Relaxed structures from a DFT study of these cases:
- a single Cu adatom on bare TiN(111), ending in Ti
- a 2-atom Cu cluster on bare TiN(111), ending in Ti
- a 3-atom Cu cluster on bare TiN(111), ending in Ti
- a 4-atom Cu cluster on bare TiN(111), ending in Ti
- a 5-atom Cu cluster on bare TiN(111), ending in Ti
- a 6-atom Cu cluster on bare TiN(111), ending in Ti

They can include metastable forms and reference structures, such as a clean host or a free molecule. Learned potentials proposed many of the starting structures, and made any amorphous part.

A slab (Cu4N36O12Ti48, net moment 3.3 μB), relaxed in PBEsol with the first 48 atoms held:
100
Lattice="10.3475 0 0 -5.1737 8.9612 0 0 0 26.7" pbc="T T F"
O 1.725 0 2
O 6.898 0 2
O -0.862 1.494 2
O 4.311 1.494 2
O 1.725 2.987 2
O 6.898 2.987 2
O -0.862 4.481 2
O 4.311 4.481 2
O -3.449 5.974 2
O 1.725 5.974 2
O -0.862 7.468 2
O 4.311 7.468 2
Ti 3.449 0 2.95
Ti 8.623 0 2.95
Ti 0.862 1.494 2.95
Ti 6.036 1.494 2.95
Ti -1.725 2.987 2.95
Ti 3.449 2.987 2.95
Ti 0.862 4.481 2.95
Ti 6.036 4.481 2.95
Ti -1.725 5.974 2.95
Ti 3.449 5.974 2.95
Ti -4.312 7.468 2.95
Ti 0.862 7.468 2.95
N 0 0 4.17
N 5.174 0 4.17
N 2.587 1.494 4.17
N 7.761 1.494 4.17
N 0 2.987 4.17
N 5.174 2.987 4.17
N -2.587 4.481 4.17
N 2.587 4.481 4.17
N 0 5.974 4.17
N 5.174 5.974 4.17
N -2.587 7.468 4.17
N 2.587 7.468 4.17
Ti 1.725 0 5.389
Ti 6.898 0 5.389
Ti -0.862 1.494 5.389
Ti 4.311 1.494 5.389
Ti 1.725 2.987 5.389
Ti 6.898 2.987 5.389
Ti -0.862 4.481 5.389
Ti 4.311 4.481 5.389
Ti -3.449 5.974 5.389
Ti 1.725 5.974 5.389
Ti -0.862 7.468 5.389
Ti 4.311 7.468 5.389
N 3.445 0.002 6.606
N 8.622 0.005 6.612
N 0.863 1.491 6.614
N 6.041 1.501 6.611
N -1.721 2.989 6.613
N 3.454 2.985 6.614
N 0.868 4.473 6.61
N 6.036 4.483 6.614
N -1.729 5.972 6.606
N 3.448 5.97 6.612
N 0.863 7.468 6.604
N 6.025 7.468 6.612
Ti 5.174 0.008 7.824
Ti 2.586 1.496 7.839
Ti 7.767 1.504 7.845
Ti 0.007 2.982 7.845
Ti 5.182 2.992 7.846
Ti 2.594 4.47 7.844
Ti 7.759 4.477 7.838
Ti 0 5.966 7.822
Ti 5.167 5.975 7.847
Ti -2.603 7.468 7.827
Ti 2.591 7.468 7.83
Ti 5.166 8.96 7.847
N 6.907 0.015 9.045
N 1.733 5.959 9.044
N -0.879 7.468 9.026
N 1.712 -0.001 9.059
N -0.858 1.499 9.079
N 4.32 1.507 9.052
N 1.729 2.981 9.075
N 6.903 2.993 9.077
N -0.853 4.466 9.05
N 4.316 4.474 9.079
N 6.886 5.974 9.059
N 4.304 7.468 9.07
Ti -1.719 5.973 10.128
Ti 0.856 7.467 10.115
Ti -1.719 8.96 10.131
Ti 0.868 1.488 10.157
Ti 6.028 1.476 10.16
Ti -1.72 2.997 10.159
Ti 3.454 2.976 10.159
Ti 0.854 4.497 10.158
Ti 6.043 4.486 10.159
Ti 3.436 5.989 10.159
Ti -4.3 7.467 10.171
Ti 3.435 8.946 10.161
Cu -0.035 6.207 12.078
Cu -2.302 7.462 12.058
Cu 2.264 7.463 12.074
Cu -0.035 8.722 12.08

A slab (Cu4N36O12Ti48, net moment 4 μB), relaxed in PBEsol with the first 48 atoms held:
100
Lattice="10.3475 0 0 -5.1737 8.9612 0 0 0 26.7" pbc="T T F"
O 1.725 0 2
O 6.898 0 2
O -0.862 1.494 2
O 4.311 1.494 2
O 1.725 2.987 2
O 6.898 2.987 2
O -0.862 4.481 2
O 4.311 4.481 2
O -3.449 5.974 2
O 1.725 5.974 2
O -0.862 7.468 2
O 4.311 7.468 2
Ti 3.449 0 2.95
Ti 8.623 0 2.95
Ti 0.862 1.494 2.95
Ti 6.036 1.494 2.95
Ti -1.725 2.987 2.95
Ti 3.449 2.987 2.95
Ti 0.862 4.481 2.95
Ti 6.036 4.481 2.95
Ti -1.725 5.974 2.95
Ti 3.449 5.974 2.95
Ti -4.312 7.468 2.95
Ti 0.862 7.468 2.95
N 0 0 4.17
N 5.174 0 4.17
N 2.587 1.494 4.17
N 7.761 1.494 4.17
N 0 2.987 4.17
N 5.174 2.987 4.17
N -2.587 4.481 4.17
N 2.587 4.481 4.17
N 0 5.974 4.17
N 5.174 5.974 4.17
N -2.587 7.468 4.17
N 2.587 7.468 4.17
Ti 1.725 0 5.389
Ti 6.898 0 5.389
Ti -0.862 1.494 5.389
Ti 4.311 1.494 5.389
Ti 1.725 2.987 5.389
Ti 6.898 2.987 5.389
Ti -0.862 4.481 5.389
Ti 4.311 4.481 5.389
Ti -3.449 5.974 5.389
Ti 1.725 5.974 5.389
Ti -0.862 7.468 5.389
Ti 4.311 7.468 5.389
N 3.442 0 6.613
N 8.623 0 6.605
N 0.864 1.498 6.61
N 6.031 1.492 6.61
N -1.721 2.991 6.609
N 3.449 2.987 6.614
N 0.866 4.487 6.613
N 6.039 4.475 6.613
N -1.724 5.974 6.614
N 3.453 5.971 6.61
N 0.857 7.469 6.61
N 6.037 7.463 6.61
Ti 0.003 0 7.831
Ti 5.158 0 7.84
Ti 2.585 1.498 7.844
Ti 7.759 1.496 7.831
Ti 0.008 3.001 7.84
Ti 5.171 2.983 7.844
Ti -2.582 4.481 7.844
Ti 2.591 4.481 7.844
Ti -0.003 5.978 7.844
Ti 5.182 5.961 7.84
Ti -2.589 7.464 7.843
Ti 2.585 7.465 7.831
N 6.882 0 9.033
N -0.854 1.508 9.034
N 4.32 7.453 9.033
N 1.727 0 9.06
N 4.302 1.492 9.071
N 1.728 2.996 9.071
N 6.897 2.989 9.06
N -0.857 4.488 9.071
N 4.317 4.473 9.071
N 1.724 5.973 9.06
N 6.902 5.965 9.071
N -0.872 7.469 9.071
Ti 8.623 0 10.125
Ti 3.449 2.987 10.146
Ti -1.725 5.974 10.146
Ti 3.44 0 10.155
Ti 0.844 1.474 10.152
Ti 6.062 1.487 10.152
Ti 8.615 2.961 10.152
Ti 0.867 4.489 10.155
Ti 6.041 4.472 10.155
Ti 3.442 6 10.152
Ti 0.888 7.474 10.152
Ti 6.017 7.487 10.152
Cu 10.113 0.001 12.112
Cu 7.875 1.294 12.111
Cu 2.703 7.671 12.112
Cu 8.621 0.003 13.958

A slab (Cu4N36O12Ti48, net moment 4.5 μB), relaxed in PBEsol with the first 48 atoms held:
100
Lattice="10.3475 0 0 -5.1737 8.9612 0 0 0 26.7" pbc="T T F"
O 1.725 0 2
O 6.898 0 2
O -0.862 1.494 2
O 4.311 1.494 2
O 1.725 2.987 2
O 6.898 2.987 2
O -0.862 4.481 2
O 4.311 4.481 2
O -3.449 5.974 2
O 1.725 5.974 2
O -0.862 7.468 2
O 4.311 7.468 2
Ti 3.449 0 2.95
Ti 8.623 0 2.95
Ti 0.862 1.494 2.95
Ti 6.036 1.494 2.95
Ti -1.725 2.987 2.95
Ti 3.449 2.987 2.95
Ti 0.862 4.481 2.95
Ti 6.036 4.481 2.95
Ti -1.725 5.974 2.95
Ti 3.449 5.974 2.95
Ti -4.312 7.468 2.95
Ti 0.862 7.468 2.95
N 0 0 4.17
N 5.174 0 4.17
N 2.587 1.494 4.17
N 7.761 1.494 4.17
N 0 2.987 4.17
N 5.174 2.987 4.17
N -2.587 4.481 4.17
N 2.587 4.481 4.17
N 0 5.974 4.17
N 5.174 5.974 4.17
N -2.587 7.468 4.17
N 2.587 7.468 4.17
Ti 1.725 0 5.389
Ti 6.898 0 5.389
Ti -0.862 1.494 5.389
Ti 4.311 1.494 5.389
Ti 1.725 2.987 5.389
Ti 6.898 2.987 5.389
Ti -0.862 4.481 5.389
Ti 4.311 4.481 5.389
Ti -3.449 5.974 5.389
Ti 1.725 5.974 5.389
Ti -0.862 7.468 5.389
Ti 4.311 7.468 5.389
N 8.62 0.004 6.614
N 0.861 1.491 6.604
N 6.034 1.49 6.614
N 3.452 2.987 6.604
N 8.615 2.987 6.61
N 0.861 4.483 6.604
N 6.034 4.485 6.614
N -1.727 5.971 6.614
N 3.453 5.981 6.61
N -4.307 7.467 6.614
N 0.867 7.469 6.614
N -1.721 8.954 6.61
Ti 2.591 1.486 7.827
Ti 7.754 1.498 7.847
Ti -0.009 2.987 7.827
Ti 5.178 2.987 7.834
Ti 2.591 4.488 7.827
Ti 7.754 4.476 7.847
Ti -0.002 5.978 7.834
Ti 5.173 5.982 7.847
Ti -2.58 7.464 7.847
Ti 2.594 7.471 7.847
Ti -0.001 8.953 7.847
Ti 5.171 8.957 7.834
N 1.724 2.987 9.027
N 6.898 0 9.077
N 4.322 1.483 9.051
N 9.471 1.49 9.051
N 6.889 2.987 9.073
N -0.877 4.485 9.051
N 4.322 4.491 9.051
N -3.449 5.974 9.077
N 1.728 5.989 9.051
N -0.858 7.46 9.073
N 4.316 7.475 9.073
N -3.446 8.947 9.051
Ti 0.865 1.498 10.119
Ti 3.443 2.987 10.119
Ti 0.865 4.476 10.119
Ti 3.431 0.031 10.159
Ti 8.63 0.002 10.158
Ti 6.031 1.499 10.158
Ti -1.689 2.987 10.159
Ti 6.031 4.476 10.158
Ti 3.431 5.943 10.16
Ti -1.718 5.973 10.158
Ti -4.313 7.475 10.158
Ti 0.86 7.461 10.158
Cu 2.462 1.707 12.099
Cu 0.247 2.986 12.099
Cu 2.462 4.265 12.099
Cu 1.724 2.986 13.966

A slab (Cu4N36O12Ti48, net moment 5.6 μB), relaxed in r2SCAN+rVV10 with the first 48 atoms held:
100
Lattice="10.3475 0 0 -5.1737 8.9612 0 0 0 26.7" pbc="T T F"
O 1.725 0 2
O 6.898 0 2
O -0.862 1.494 2
O 4.311 1.494 2
O 1.725 2.987 2
O 6.898 2.987 2
O -0.862 4.481 2
O 4.311 4.481 2
O -3.449 5.974 2
O 1.725 5.974 2
O -0.862 7.468 2
O 4.311 7.468 2
Ti 3.449 0 2.95
Ti 8.623 0 2.95
Ti 0.862 1.494 2.95
Ti 6.036 1.494 2.95
Ti -1.725 2.987 2.95
Ti 3.449 2.987 2.95
Ti 0.862 4.481 2.95
Ti 6.036 4.481 2.95
Ti -1.725 5.974 2.95
Ti 3.449 5.974 2.95
Ti -4.312 7.468 2.95
Ti 0.862 7.468 2.95
N 0 0 4.17
N 5.174 0 4.17
N 2.587 1.494 4.17
N 7.761 1.494 4.17
N 0 2.987 4.17
N 5.174 2.987 4.17
N -2.587 4.481 4.17
N 2.587 4.481 4.17
N 0 5.974 4.17
N 5.174 5.974 4.17
N -2.587 7.468 4.17
N 2.587 7.468 4.17
Ti 1.725 0 5.389
Ti 6.898 0 5.389
Ti -0.862 1.494 5.389
Ti 4.311 1.494 5.389
Ti 1.725 2.987 5.389
Ti 6.898 2.987 5.389
Ti -0.862 4.481 5.389
Ti 4.311 4.481 5.389
Ti -3.449 5.974 5.389
Ti 1.725 5.974 5.389
Ti -0.862 7.468 5.389
Ti 4.311 7.468 5.389
N 3.447 0.001 6.622
N 8.623 0.003 6.627
N 0.862 1.492 6.63
N 6.039 1.5 6.626
N -1.722 2.988 6.63
N 3.451 2.987 6.63
N 0.865 4.475 6.626
N 6.036 4.482 6.63
N -1.727 5.974 6.622
N 3.449 5.971 6.627
N 0.863 7.468 6.62
N 6.029 7.468 6.627
Ti 5.175 0.005 7.851
Ti 2.587 1.497 7.863
Ti 7.764 1.499 7.869
Ti 0.003 2.983 7.87
Ti 5.176 2.991 7.87
Ti 2.59 4.475 7.869
Ti 7.761 4.477 7.863
Ti 0.001 5.97 7.851
Ti 5.171 5.978 7.872
Ti -2.597 7.468 7.855
Ti 2.591 7.468 7.856
Ti 5.171 8.958 7.872
N 6.907 0.013 9.07
N -0.859 1.499 9.098
N 4.321 1.508 9.073
N 1.725 2.983 9.09
N 6.899 2.992 9.089
N -0.853 4.467 9.074
N 4.315 4.475 9.098
N 1.733 5.961 9.071
N 6.889 5.978 9.081
N -0.878 7.468 9.063
N 4.306 7.468 9.091
N -3.459 8.958 9.081
Ti 3.454 0.009 10.182
Ti 0.872 1.484 10.224
Ti 6.029 1.479 10.215
Ti -1.728 2.998 10.226
Ti 3.446 2.977 10.226
Ti 0.855 4.496 10.215
Ti 6.045 4.49 10.223
Ti -1.72 5.966 10.182
Ti 3.44 5.99 10.215
Ti -4.301 7.468 10.232
Ti 0.861 7.468 10.174
Ti 3.439 8.945 10.215
Cu -0.032 6.21 12.138
Cu -2.288 7.467 12.11
Cu 2.266 7.466 12.138
Cu -0.032 8.725 12.138

A slab (Cu4N36O12Ti48, net moment 4.6 μB), relaxed in RPBE with the first 48 atoms held:
100
Lattice="10.3475 0 0 -5.1737 8.9612 0 0 0 26.7" pbc="T T F"
O 1.725 0 2
O 6.898 0 2
O -0.862 1.494 2
O 4.311 1.494 2
O 1.725 2.987 2
O 6.898 2.987 2
O -0.862 4.481 2
O 4.311 4.481 2
O -3.449 5.974 2
O 1.725 5.974 2
O -0.862 7.468 2
O 4.311 7.468 2
Ti 3.449 0 2.95
Ti 8.623 0 2.95
Ti 0.862 1.494 2.95
Ti 6.036 1.494 2.95
Ti -1.725 2.987 2.95
Ti 3.449 2.987 2.95
Ti 0.862 4.481 2.95
Ti 6.036 4.481 2.95
Ti -1.725 5.974 2.95
Ti 3.449 5.974 2.95
Ti -4.312 7.468 2.95
Ti 0.862 7.468 2.95
N 0 0 4.17
N 5.174 0 4.17
N 2.587 1.494 4.17
N 7.761 1.494 4.17
N 0 2.987 4.17
N 5.174 2.987 4.17
N -2.587 4.481 4.17
N 2.587 4.481 4.17
N 0 5.974 4.17
N 5.174 5.974 4.17
N -2.587 7.468 4.17
N 2.587 7.468 4.17
Ti 1.725 0 5.389
Ti 6.898 0 5.389
Ti -0.862 1.494 5.389
Ti 4.311 1.494 5.389
Ti 1.725 2.987 5.389
Ti 6.898 2.987 5.389
Ti -0.862 4.481 5.389
Ti 4.311 4.481 5.389
Ti -3.449 5.974 5.389
Ti 1.725 5.974 5.389
Ti -0.862 7.468 5.389
Ti 4.311 7.468 5.389
N 3.448 0.001 6.656
N 8.622 0.003 6.66
N 0.863 1.492 6.663
N 6.039 1.499 6.66
N -1.722 2.988 6.663
N 3.452 2.987 6.663
N 0.865 4.476 6.66
N 6.036 4.482 6.663
N -1.726 5.973 6.656
N 3.448 5.972 6.66
N 0.863 7.468 6.656
N 6.03 7.468 6.66
Ti 5.176 0.003 7.91
Ti 2.587 1.496 7.917
Ti 7.764 1.499 7.923
Ti 0.003 2.984 7.924
Ti 5.177 2.991 7.923
Ti -2.586 4.478 7.917
Ti 2.59 4.475 7.924
Ti 0.002 5.971 7.91
Ti 5.17 5.977 7.922
Ti -2.595 7.468 7.909
Ti 2.588 7.468 7.913
Ti 5.17 8.959 7.922
N -0.875 7.468 9.146
N 1.716 -0.001 9.158
N 6.905 0.012 9.155
N -0.859 1.499 9.175
N 4.319 1.506 9.155
N 1.727 2.981 9.17
N 6.901 2.994 9.17
N -0.855 4.468 9.155
N 4.315 4.475 9.175
N 1.732 5.963 9.155
N 6.889 5.975 9.158
N 4.304 7.468 9.167
Ti 3.452 0.006 10.285
Ti 0.869 1.487 10.31
Ti 6.03 1.486 10.307
Ti -1.724 2.997 10.315
Ti 3.45 2.977 10.315
Ti 0.856 4.489 10.308
Ti 6.043 4.488 10.311
Ti -1.722 5.969 10.285
Ti 3.443 5.985 10.307
Ti -4.305 7.468 10.311
Ti 0.862 7.468 10.291
Ti 3.443 8.95 10.307
Cu -0.043 6.161 12.323
Cu -2.385 7.47 12.289
Cu 2.307 7.468 12.323
Cu -0.043 8.781 12.322

A slab (Cu4N36O12Ti48, net moment 6.7 μB), relaxed in r2SCAN+rVV10 with the first 48 atoms held:
100
Lattice="10.3475 0 0 -5.1737 8.9612 0 0 0 26.7" pbc="T T F"
O 1.725 0 2
O 6.898 0 2
O -0.862 1.494 2
O 4.311 1.494 2
O 1.725 2.987 2
O 6.898 2.987 2
O -0.862 4.481 2
O 4.311 4.481 2
O -3.449 5.974 2
O 1.725 5.974 2
O -0.862 7.468 2
O 4.311 7.468 2
Ti 3.449 0 2.95
Ti 8.623 0 2.95
Ti 0.862 1.494 2.95
Ti 6.036 1.494 2.95
Ti -1.725 2.987 2.95
Ti 3.449 2.987 2.95
Ti 0.862 4.481 2.95
Ti 6.036 4.481 2.95
Ti -1.725 5.974 2.95
Ti 3.449 5.974 2.95
Ti -4.312 7.468 2.95
Ti 0.862 7.468 2.95
N 0 0 4.17
N 5.174 0 4.17
N 2.587 1.494 4.17
N 7.761 1.494 4.17
N 0 2.987 4.17
N 5.174 2.987 4.17
N -2.587 4.481 4.17
N 2.587 4.481 4.17
N 0 5.974 4.17
N 5.174 5.974 4.17
N -2.587 7.468 4.17
N 2.587 7.468 4.17
Ti 1.725 0 5.389
Ti 6.898 0 5.389
Ti -0.862 1.494 5.389
Ti 4.311 1.494 5.389
Ti 1.725 2.987 5.389
Ti 6.898 2.987 5.389
Ti -0.862 4.481 5.389
Ti 4.311 4.481 5.389
Ti -3.449 5.974 5.389
Ti 1.725 5.974 5.389
Ti -0.862 7.468 5.389
Ti 4.311 7.468 5.389
N 3.444 0 6.63
N 8.623 0 6.619
N 0.864 1.497 6.627
N 6.032 1.494 6.626
N -1.722 2.99 6.627
N 3.449 2.987 6.63
N 0.865 4.485 6.63
N 6.039 4.476 6.63
N -1.725 5.974 6.63
N 3.452 5.971 6.626
N -4.31 7.464 6.626
N 0.859 7.468 6.625
Ti 0.002 0 7.857
Ti 5.162 0.001 7.864
Ti 2.587 1.493 7.872
Ti 7.76 1.495 7.858
Ti 0.006 2.997 7.867
Ti 5.173 2.988 7.871
Ti -2.587 4.481 7.871
Ti 2.586 4.48 7.87
Ti 0 5.973 7.87
Ti 5.18 5.965 7.865
Ti -2.586 7.468 7.871
Ti 2.586 7.466 7.856
N 1.726 0 9.084
N 6.882 0 9.061
N -0.854 1.508 9.063
N 4.303 1.493 9.087
N 1.728 2.995 9.09
N 6.898 2.987 9.083
N -0.857 4.487 9.089
N 4.316 4.475 9.088
N -3.446 5.967 9.089
N 1.724 5.974 9.082
N -0.871 7.469 9.087
N 4.32 7.453 9.062
Ti 3.448 0.001 10.226
Ti 0.852 1.477 10.208
Ti 6.054 1.493 10.204
Ti 3.45 2.988 10.215
Ti 8.614 2.969 10.207
Ti 0.865 4.488 10.227
Ti 6.039 4.475 10.228
Ti -1.723 5.974 10.215
Ti 3.44 5.991 10.205
Ti -4.321 7.484 10.206
Ti 0.88 7.468 10.203
Ti 3.449 8.959 10.174
Cu 7.868 1.278 12.174
Cu 2.693 7.671 12.171
Cu 4.904 8.957 12.18
Cu 3.422 8.952 14.035

A slab (Cu4N36O12Ti48, net moment 5.8 μB), relaxed in RPBE with the first 48 atoms held:
100
Lattice="10.3475 0 0 -5.1737 8.9612 0 0 0 26.7" pbc="T T F"
O 1.725 0 2
O 6.898 0 2
O -0.862 1.494 2
O 4.311 1.494 2
O 1.725 2.987 2
O 6.898 2.987 2
O -0.862 4.481 2
O 4.311 4.481 2
O -3.449 5.974 2
O 1.725 5.974 2
O -0.862 7.468 2
O 4.311 7.468 2
Ti 3.449 0 2.95
Ti 8.623 0 2.95
Ti 0.862 1.494 2.95
Ti 6.036 1.494 2.95
Ti -1.725 2.987 2.95
Ti 3.449 2.987 2.95
Ti 0.862 4.481 2.95
Ti 6.036 4.481 2.95
Ti -1.725 5.974 2.95
Ti 3.449 5.974 2.95
Ti -4.312 7.468 2.95
Ti 0.862 7.468 2.95
N 0 0 4.17
N 5.174 0 4.17
N 2.587 1.494 4.17
N 7.761 1.494 4.17
N 0 2.987 4.17
N 5.174 2.987 4.17
N -2.587 4.481 4.17
N 2.587 4.481 4.17
N 0 5.974 4.17
N 5.174 5.974 4.17
N -2.587 7.468 4.17
N 2.587 7.468 4.17
Ti 1.725 0 5.389
Ti 6.898 0 5.389
Ti -0.862 1.494 5.389
Ti 4.311 1.494 5.389
Ti 1.725 2.987 5.389
Ti 6.898 2.987 5.389
Ti -0.862 4.481 5.389
Ti 4.311 4.481 5.389
Ti -3.449 5.974 5.389
Ti 1.725 5.974 5.389
Ti -0.862 7.468 5.389
Ti 4.311 7.468 5.389
N 3.445 0 6.662
N 8.623 0 6.656
N 0.863 1.497 6.659
N 6.033 1.493 6.659
N -1.722 2.989 6.659
N 3.449 2.987 6.662
N 0.865 4.485 6.662
N 6.038 4.477 6.662
N -1.724 5.974 6.662
N 3.452 5.972 6.66
N 0.859 7.469 6.659
N 6.037 7.465 6.659
Ti -0.001 0 7.915
Ti 5.162 0 7.919
Ti 2.586 1.495 7.923
Ti 7.761 1.493 7.915
Ti 0.006 2.997 7.919
Ti 5.173 2.986 7.922
Ti -2.586 4.481 7.922
Ti 2.588 4.481 7.923
Ti -0.001 5.975 7.923
Ti 5.18 5.964 7.919
Ti -2.587 7.467 7.922
Ti 2.587 7.468 7.915
N 6.884 0 9.148
N -0.855 1.506 9.148
N 4.319 7.455 9.148
N 1.725 0 9.163
N 4.302 1.492 9.167
N 1.728 2.996 9.167
N 6.898 2.988 9.163
N -0.856 4.488 9.167
N 4.318 4.473 9.167
N 1.724 5.973 9.163
N 6.902 5.965 9.167
N -0.872 7.469 9.167
Ti 3.442 0 10.314
Ti 8.623 0 10.289
Ti 0.854 1.482 10.299
Ti 6.051 1.493 10.299
Ti 3.449 2.987 10.3
Ti 8.616 2.974 10.299
Ti 0.866 4.487 10.314
Ti 6.039 4.475 10.314
Ti -1.725 5.974 10.3
Ti 3.442 5.987 10.299
Ti -4.319 7.48 10.299
Ti 0.877 7.469 10.299
Cu 10.148 0.001 12.357
Cu 7.859 1.323 12.356
Cu 2.686 7.641 12.357
Cu 8.621 0.002 14.289

A slab (Cu5N36O12Ti48), relaxed in PBEsol with the first 48 atoms held:
101
Lattice="10.3475 0 0 -5.1737 8.9612 0 0 0 26.7" pbc="T T F"
O 1.725 0 2
O 6.898 0 2
O -0.862 1.494 2
O 4.311 1.494 2
O 1.725 2.987 2
O 6.898 2.987 2
O -0.862 4.481 2
O 4.311 4.481 2
O -3.449 5.974 2
O 1.725 5.974 2
O -0.862 7.468 2
O 4.311 7.468 2
Ti 3.449 0 2.95
Ti 8.623 0 2.95
Ti 0.862 1.494 2.95
Ti 6.036 1.494 2.95
Ti -1.725 2.987 2.95
Ti 3.449 2.987 2.95
Ti 0.862 4.481 2.95
Ti 6.036 4.481 2.95
Ti -1.725 5.974 2.95
Ti 3.449 5.974 2.95
Ti -4.312 7.468 2.95
Ti 0.862 7.468 2.95
N 0 0 4.17
N 5.174 0 4.17
N 2.587 1.494 4.17
N 7.761 1.494 4.17
N 0 2.987 4.17
N 5.174 2.987 4.17
N -2.587 4.481 4.17
N 2.587 4.481 4.17
N 0 5.974 4.17
N 5.174 5.974 4.17
N -2.587 7.468 4.17
N 2.587 7.468 4.17
Ti 1.725 0 5.389
Ti 6.898 0 5.389
Ti -0.862 1.494 5.389
Ti 4.311 1.494 5.389
Ti 1.725 2.987 5.389
Ti 6.898 2.987 5.389
Ti -0.862 4.481 5.389
Ti 4.311 4.481 5.389
Ti -3.449 5.974 5.389
Ti 1.725 5.974 5.389
Ti -0.862 7.468 5.389
Ti 4.311 7.468 5.389
N 8.621 0.006 6.611
N 0.865 1.492 6.603
N 6.033 1.494 6.613
N 3.457 2.989 6.605
N 8.614 2.99 6.609
N 0.865 4.487 6.603
N 6.033 4.484 6.613
N -1.727 5.973 6.611
N 3.455 5.986 6.611
N -4.308 7.469 6.611
N 0.866 7.47 6.612
N -1.718 8.953 6.611
Ti 2.598 1.486 7.822
Ti 7.749 1.495 7.844
Ti -0.004 2.988 7.813
Ti 5.18 2.988 7.838
Ti 2.598 4.49 7.822
Ti 7.748 4.482 7.844
Ti -0.002 5.98 7.83
Ti 5.178 5.983 7.848
Ti -2.585 7.459 7.845
Ti 2.588 7.479 7.845
Ti 0.004 8.955 7.848
Ti 5.172 8.957 7.83
N 9.467 1.498 9.04
N 1.746 2.99 9.012
N -0.88 4.482 9.041
N 1.736 5.989 9.047
N -3.439 8.953 9.05
N 6.893 0.006 9.079
N 4.32 1.483 9.058
N 6.894 2.991 9.078
N 4.32 4.497 9.055
N 6.892 5.974 9.079
N -0.858 7.465 9.072
N 4.315 7.476 9.072
Ti 0.867 1.512 10.104
Ti 3.455 2.992 10.127
Ti 0.866 4.474 10.103
Ti 3.445 0.012 10.173
Ti 8.641 0.015 10.156
Ti 6.03 1.498 10.152
Ti -1.704 2.993 10.163
Ti 6.029 4.489 10.153
Ti -1.709 5.972 10.155
Ti 3.444 5.97 10.171
Ti -4.315 7.495 10.167
Ti 0.859 7.454 10.166
Cu 0.123 0.35 12.067
Cu 2.382 1.685 12.073
Cu 0.209 2.995 12.102
Cu 2.384 4.305 12.073
Cu 0.126 5.637 12.065

A slab (Cu5N36O12Ti48, net moment 1.1 μB), relaxed in PBEsol with the first 48 atoms held:
101
Lattice="10.3475 0 0 -5.1737 8.9612 0 0 0 26.7" pbc="T T F"
O 1.725 0 2
O 6.898 0 2
O -0.862 1.494 2
O 4.311 1.494 2
O 1.725 2.987 2
O 6.898 2.987 2
O -0.862 4.481 2
O 4.311 4.481 2
O -3.449 5.974 2
O 1.725 5.974 2
O -0.862 7.468 2
O 4.311 7.468 2
Ti 3.449 0 2.95
Ti 8.623 0 2.95
Ti 0.862 1.494 2.95
Ti 6.036 1.494 2.95
Ti -1.725 2.987 2.95
Ti 3.449 2.987 2.95
Ti 0.862 4.481 2.95
Ti 6.036 4.481 2.95
Ti -1.725 5.974 2.95
Ti 3.449 5.974 2.95
Ti -4.312 7.468 2.95
Ti 0.862 7.468 2.95
N 0 0 4.17
N 5.174 0 4.17
N 2.587 1.494 4.17
N 7.761 1.494 4.17
N 0 2.987 4.17
N 5.174 2.987 4.17
N -2.587 4.481 4.17
N 2.587 4.481 4.17
N 0 5.974 4.17
N 5.174 5.974 4.17
N -2.587 7.468 4.17
N 2.587 7.468 4.17
Ti 1.725 0 5.389
Ti 6.898 0 5.389
Ti -0.862 1.494 5.389
Ti 4.311 1.494 5.389
Ti 1.725 2.987 5.389
Ti 6.898 2.987 5.389
Ti -0.862 4.481 5.389
Ti 4.311 4.481 5.389
Ti -3.449 5.974 5.389
Ti 1.725 5.974 5.389
Ti -0.862 7.468 5.389
Ti 4.311 7.468 5.389
N 8.623 0.001 6.603
N 0.867 1.499 6.605
N 6.028 1.495 6.609
N -1.722 2.993 6.605
N 3.448 2.992 6.613
N 0.869 4.493 6.612
N 6.036 4.478 6.613
N -1.72 5.975 6.613
N 3.455 5.975 6.612
N -4.306 7.462 6.609
N 0.86 7.473 6.612
N -1.727 8.96 6.613
Ti 5.161 0.001 7.845
Ti 2.592 1.496 7.837
Ti 7.754 1.498 7.821
Ti 0.01 3.005 7.827
Ti 5.165 2.986 7.845
Ti -2.588 4.486 7.837
Ti 5.181 5.963 7.845
Ti -2.584 7.46 7.845
Ti 2.584 7.463 7.83
Ti -5.167 8.957 7.821
Ti 2.591 4.487 7.85
Ti 0.003 5.981 7.851
N 6.885 0.003 9.037
N -0.853 1.51 9.017
N 6.883 2.991 9.05
N 4.321 7.458 9.037
N -3.438 8.95 9.05
N 4.302 1.497 9.078
N 1.734 3.005 9.063
N -0.852 4.498 9.062
N 4.314 4.478 9.082
N -3.442 5.968 9.078
N 1.728 5.98 9.074
N -0.866 7.469 9.082
Ti 8.629 0.01 10.112
Ti 0.859 1.489 10.12
Ti 8.62 2.983 10.12
Ti 3.444 0.003 10.154
Ti 6.064 1.497 10.155
Ti 3.447 2.993 10.156
Ti 0.856 4.47 10.179
Ti 6.041 4.478 10.154
Ti -1.719 5.975 10.156
Ti 3.444 6.013 10.166
Ti -4.323 7.494 10.156
Ti 0.899 7.483 10.166
Cu 10.189 0.128 12.1
Cu 7.95 1.42 12.1
Cu -0.168 2.696 12.085
Cu 2.774 7.789 12.148
Cu 8.749 0.219 13.959
